Relaxed structures: Fd-3m ZnAl2S4(111) on R-3m Bi2Se3(0001)

2 cells of ZnAl2S4(111) on 6 of Bi2Se3(0001), with [1-10] along [10-10]; the film is strained by +1.8% and +1.8% in the plane and −0.8% along its normal. The learned potential PET-MAD placed the film on the substrate, for up to three pairs of terminations. DFT then relaxed up to 6 Å on each side of the interface, with the rest of the substrate held and the rest of the film rigid, and the same atoms of each slab alone.

The interface (32 Al, 36 Bi, 64 S, 54 Se and 16 Zn atoms), relaxed in r2SCAN+rVV10:
202
Lattice="0 7.1838 0 -12.4427 0 0 0 0 64" pbc="T T F"
Se -12.434 0.007 6.846
Se -8.287 0.007 6.846
Se -4.139 0.007 6.846
Se -10.361 3.599 6.846
Se -6.213 3.599 6.846
Se -2.066 3.599 6.846
Bi -10.363 1.204 8.384
Bi -6.215 1.204 8.384
Bi -2.067 1.204 8.384
Bi -12.436 4.795 8.384
Bi -8.289 4.795 8.384
Bi -4.141 4.795 8.384
Se -12.438 2.398 10.321
Se -8.29 2.398 10.321
Se -4.143 2.398 10.321
Se -10.364 5.99 10.321
Se -6.216 5.99 10.321
Se -2.069 5.99 10.321
Bi -8.295 0 12.24
Bi -4.148 0 12.24
Bi 0 0 12.24
Bi -10.369 3.592 12.24
Bi -6.221 3.592 12.24
Bi -2.074 3.592 12.24
Se -10.369 1.197 13.799
Se -6.221 1.197 13.799
Se -2.074 1.197 13.799
Se -8.295 4.789 13.799
Se -4.148 4.789 13.799
Se 0 4.789 13.799
Se -8.295 2.395 16.545
Se -4.148 2.395 16.545
Se 0 2.395 16.545
Se -10.369 5.986 16.545
Se -6.221 5.986 16.545
Se -2.074 5.986 16.545
Bi -8.295 0 18.104
Bi -4.148 0 18.104
Bi 0 0 18.104
Bi -10.369 3.592 18.104
Bi -6.221 3.592 18.104
Bi -2.074 3.592 18.104
Se -10.369 1.197 20.04
Se -6.221 1.197 20.04
Se -2.074 1.197 20.04
Se -8.295 4.789 20.04
Se -4.148 4.789 20.04
Se 0 4.789 20.04
Bi -8.295 2.395 21.975
Bi -4.148 2.395 21.975
Bi 0 2.395 21.975
Bi -10.369 5.986 21.975
Bi -6.221 5.986 21.975
Bi -2.074 5.986 21.975
Se -8.295 0 23.534
Se -4.148 0 23.534
Se 0 0 23.534
Se -10.369 3.592 23.534
Se -6.221 3.592 23.534
Se -2.074 3.592 23.534
Se -10.369 1.197 26.28
Se -6.221 1.197 26.28
Se -2.074 1.197 26.28
Se -8.295 4.789 26.28
Se -4.148 4.789 26.28
Se 0 4.789 26.28
Bi -8.295 2.395 27.839
Bi -4.148 2.395 27.839
Bi 0 2.395 27.839
Bi -10.369 5.986 27.839
Bi -6.221 5.986 27.839
Bi -2.074 5.986 27.839
Se -12.434 0 29.763
Se -10.369 3.606 29.772
Se -6.21 3.569 29.79
Se -2.089 3.579 29.779
Se -8.295 7.175 29.771
Se -4.154 7.176 29.779
Bi -10.431 1.345 31.62
Bi -0.159 4.718 31.645
Bi -8.109 4.792 31.641
Bi -6.136 1.13 31.785
Bi -2.117 1.183 31.776
Bi -4.174 4.723 31.812
Se -10.373 5.988 33.06
Se -8.284 2.4 33.231
Se -0.026 2.409 33.285
Se -2.092 5.954 33.295
Se -4.14 2.349 33.387
Se -6.202 5.943 33.38
Al -10.347 6.017 35.44
Zn -8.143 2.427 35.952
S -3.136 0.798 36.365
S -5.997 2.425 36.365
S -3.138 4.04 36.363
Zn -2.206 6.01 36.425
S -9.353 0.536 36.472
S -9.353 4.316 36.475
S -12.3 6.017 36.494
S -6.199 6.018 36.548
S -12.365 2.424 36.582
Al -5.118 0.631 37.72
Al -2.045 2.423 37.732
Al -5.118 4.217 37.719
Al -11.431 0.701 37.915
Al -11.429 4.148 37.915
Al -8.133 6.017 37.912
S -4.109 2.423 39.069
S -10.317 6.018 39.083
S -7.116 0.514 39.225
S -0.948 0.767 39.238
S -0.947 4.082 39.237
S -7.116 4.335 39.225
S -4.269 6.015 39.188
S -10.449 2.424 39.255
Zn -8.208 2.425 39.986
Zn -2.075 6.016 39.98
Al -12.399 2.425 40.697
Al -6.177 6.016 40.697
Zn -4.106 2.425 41.435
Zn -10.328 6.017 41.435
S -5.214 0.489 42.181
S -11.441 0.768 42.181
S -1.877 2.422 42.183
S -11.435 4.081 42.181
S -5.219 4.36 42.181
S -8.098 6.014 42.183
S -8.248 2.422 42.286
S -2.027 6.014 42.286
Al -7.212 0.628 43.556
Al -0.994 0.629 43.556
Al -10.325 2.422 43.556
Al -7.215 4.221 43.556
Al -0.991 4.22 43.556
Al -4.104 6.014 43.556
S -12.4 2.424 44.827
S -6.179 6.016 44.827
S -2.99 0.487 44.931
S -9.213 0.766 44.931
S -6.329 2.427 44.928
S -9.211 4.079 44.931
S -2.991 4.358 44.931
S -0.107 6.019 44.928
Zn -4.101 2.423 45.678
Zn -10.322 6.015 45.678
Al -8.251 2.425 46.413
Al -2.03 6.016 46.413
Zn -12.402 2.425 47.151
Zn -6.18 6.017 47.151
S -1.066 0.489 47.897
S -7.293 0.768 47.897
S -10.172 2.422 47.899
S -7.287 4.081 47.897
S -1.072 4.36 47.897
S -3.951 6.014 47.899
S -4.1 2.422 48.002
S -10.322 6.014 48.002
Al -9.289 0.629 49.272
Al -3.064 0.628 49.272
Al -6.177 2.422 49.272
Al -9.286 4.22 49.272
Al -3.067 4.221 49.272
Al -12.399 6.014 49.272
S -8.252 2.424 50.543
S -2.031 6.016 50.543
S -11.285 0.487 50.647
S -5.065 0.766 50.647
S -2.181 2.427 50.644
S -5.064 4.079 50.647
S -11.287 4.358 50.647
S -8.402 6.019 50.644
Zn -12.396 2.423 51.394
Zn -6.175 6.015 51.394
Al -4.103 2.425 52.129
Al -10.325 6.016 52.129
Zn -8.178 2.424 52.834
Zn -2.074 6.018 52.823
S -9.322 0.495 53.568
S -3.167 0.728 53.596
S -6.004 2.425 53.629
S -3.168 4.124 53.593
S -9.32 4.355 53.569
S -12.278 6.018 53.575
S -6.166 6.016 53.736
S -12.4 2.425 53.779
Al -11.242 0.527 54.898
Al -2.21 2.429 54.893
Al -11.243 4.325 54.895
Al -5.186 0.629 55.127
Al -5.185 4.223 55.125
Al -8.215 6.018 55.086
S -10.338 6.016 56.248
S -4.08 2.425 56.29
S -0.921 0.678 56.374
S -10.357 2.423 56.367
Zn -7.921 2.428 56.364
S -0.931 4.179 56.37
S -7.145 0.431 56.456
S -7.141 4.423 56.46
S -4.372 6.016 56.496
Zn -2.249 6.027 56.58
Al -12.36 2.432 57.144

The strained slab of Fd-3m ZnAl2S4(111) alone (32 Al, 64 S and 16 Zn atoms), relaxed in r2SCAN+rVV10:
112
Lattice="0 7.1838 0 -12.4427 0 0 0 0 34.56" pbc="T T F"
Al -10.354 6.015 6.535
Zn -8.034 2.424 7.091
S -3.125 0.825 7.229
S -5.913 2.422 7.199
S -3.126 4.022 7.231
S -9.339 0.579 7.281
S -9.341 4.268 7.281
S -12.355 6.015 7.3
S -12.366 2.423 7.427
S -6.195 6.017 7.39
Zn -2.331 6.016 7.353
Al -5.09 0.623 8.564
Al -2.051 2.424 8.598
Al -5.092 4.224 8.562
Al -11.468 0.73 8.783
Al -11.467 4.118 8.782
Al -8.064 6.015 8.782
S -10.315 6.017 9.904
S -4.106 2.425 9.954
S -7.113 0.524 10.092
S -0.949 0.763 10.116
S -10.438 2.424 10.113
S -0.948 4.084 10.117
S -7.115 4.322 10.092
S -4.269 6.015 10.063
Zn -8.204 2.423 10.866
Zn -2.086 6.016 10.853
Al -12.395 2.424 11.564
Al -6.173 6.015 11.564
Zn -4.103 2.424 12.302
Zn -10.324 6.016 12.302
S -5.21 0.488 13.047
S -11.437 0.767 13.048
S -1.873 2.421 13.05
S -11.431 4.08 13.047
S -5.215 4.359 13.048
S -8.095 6.013 13.05
S -8.244 2.421 13.153
S -2.023 6.013 13.153
Al -7.208 0.627 14.423
Al -0.99 0.628 14.423
Al -10.321 2.421 14.423
Al -7.211 4.22 14.423
Al -0.987 4.219 14.423
Al -4.1 6.013 14.423
S -12.396 2.423 15.694
S -6.175 6.015 15.694
S -2.986 0.486 15.798
S -9.209 0.765 15.798
S -6.325 2.426 15.795
S -9.208 4.078 15.798
S -2.988 4.357 15.798
S -0.104 6.018 15.795
Zn -4.097 2.422 16.545
Zn -10.318 6.014 16.545
Al -8.247 2.424 17.28
Al -2.026 6.015 17.28
Zn -12.398 2.424 18.018
Zn -6.177 6.016 18.018
S -1.062 0.488 18.764
S -7.289 0.767 18.764
S -10.168 2.421 18.766
S -7.284 4.08 18.764
S -1.068 4.359 18.764
S -3.947 6.013 18.766
S -4.097 2.421 18.869
S -10.318 6.013 18.869
Al -9.285 0.628 20.139
Al -3.061 0.627 20.139
Al -6.174 2.421 20.139
Al -9.282 4.219 20.139
Al -3.064 4.22 20.139
Al -12.395 6.013 20.139
S -8.249 2.423 21.41
S -2.027 6.015 21.41
S -11.282 0.486 21.514
S -5.061 0.765 21.514
S -2.177 2.426 21.511
S -5.06 4.078 21.514
S -11.283 4.357 21.514
S -8.399 6.018 21.511
Zn -12.392 2.422 22.261
Zn -6.171 6.014 22.261
Al -4.1 2.424 22.996
Al -10.321 6.015 22.996
Zn -8.174 2.423 23.701
Zn -2.07 6.017 23.69
S -9.318 0.494 24.435
S -9.316 4.354 24.436
S -12.275 6.017 24.442
S -3.163 0.727 24.463
S -6.001 2.424 24.496
S -3.164 4.123 24.46
S -12.396 2.424 24.646
S -6.163 6.015 24.603
Al -11.238 0.526 25.765
Al -2.207 2.428 25.76
Al -11.239 4.324 25.762
Al -5.182 0.628 25.993
Al -5.182 4.222 25.992
Al -8.211 6.017 25.953
S -10.334 6.015 27.114
S -0.918 0.677 27.241
S -10.353 2.422 27.234
Zn -7.917 2.427 27.231
S -4.077 2.424 27.157
S -0.927 4.178 27.236
S -7.141 0.43 27.323
S -7.137 4.423 27.327
S -4.368 6.015 27.363
Zn -2.245 6.026 27.447
Al -12.356 2.431 28.011
